Relaxed structures from a DFT study of gaseous GeMe2I2; name: diiododimethylgermane

They can include metastable forms and fragments. An ion may have rearranged or come apart. Learned potentials proposed many of the starting structures.

The neutral form of GeMe2I2 (2 C, 1 Ge, 6 H and 2 I atoms, singlet), relaxed in ωB97X-D3(BJ):
11
pbc="F F F"
Ge 0.185 -0.325 0.459
C 1.068 -0.373 -1.265
H 0.365 -0.718 -2.025
H 1.424 0.627 -1.522
H 1.916 -1.056 -1.222
C -1.345 0.858 0.58
H -1.035 1.881 0.357
H -1.757 0.819 1.588
H -2.107 0.542 -0.134
I 1.854 0.381 2.171
I -0.568 -2.635 1.014

The cation of GeMe2I2 (2 C, 1 Ge, 6 H and 2 I atoms, charge +1, doublet), relaxed in ωB97X-D3(BJ):
11
pbc="F F F"
Ge 0.12 -0.214 0.302
C 1.092 -0.362 -1.348
H 0.413 -0.71 -2.13
H 1.477 0.623 -1.62
H 1.916 -1.064 -1.234
C -1.407 0.922 0.557
H -1.117 1.955 0.358
H -1.774 0.83 1.579
H -2.189 0.627 -0.146
I 1.687 -0.123 2.296
I -0.216 -2.485 1.386

The anion of GeMe2I2 (2 C, 1 Ge, 6 H and 2 I atoms, charge -1, doublet), relaxed in ωB97X-D3(BJ):
11
pbc="F F F"
Ge 0.273 -0.481 0.684
C 1.058 -0.417 -1.131
H 0.304 -0.731 -1.857
H 1.385 0.603 -1.343
H 1.916 -1.088 -1.198
C -1.26 0.77 0.631
H -0.895 1.768 0.378
H -1.754 0.808 1.603
H -1.975 0.428 -0.12
I 2.089 1.175 1.951
I -1.141 -2.837 0.403
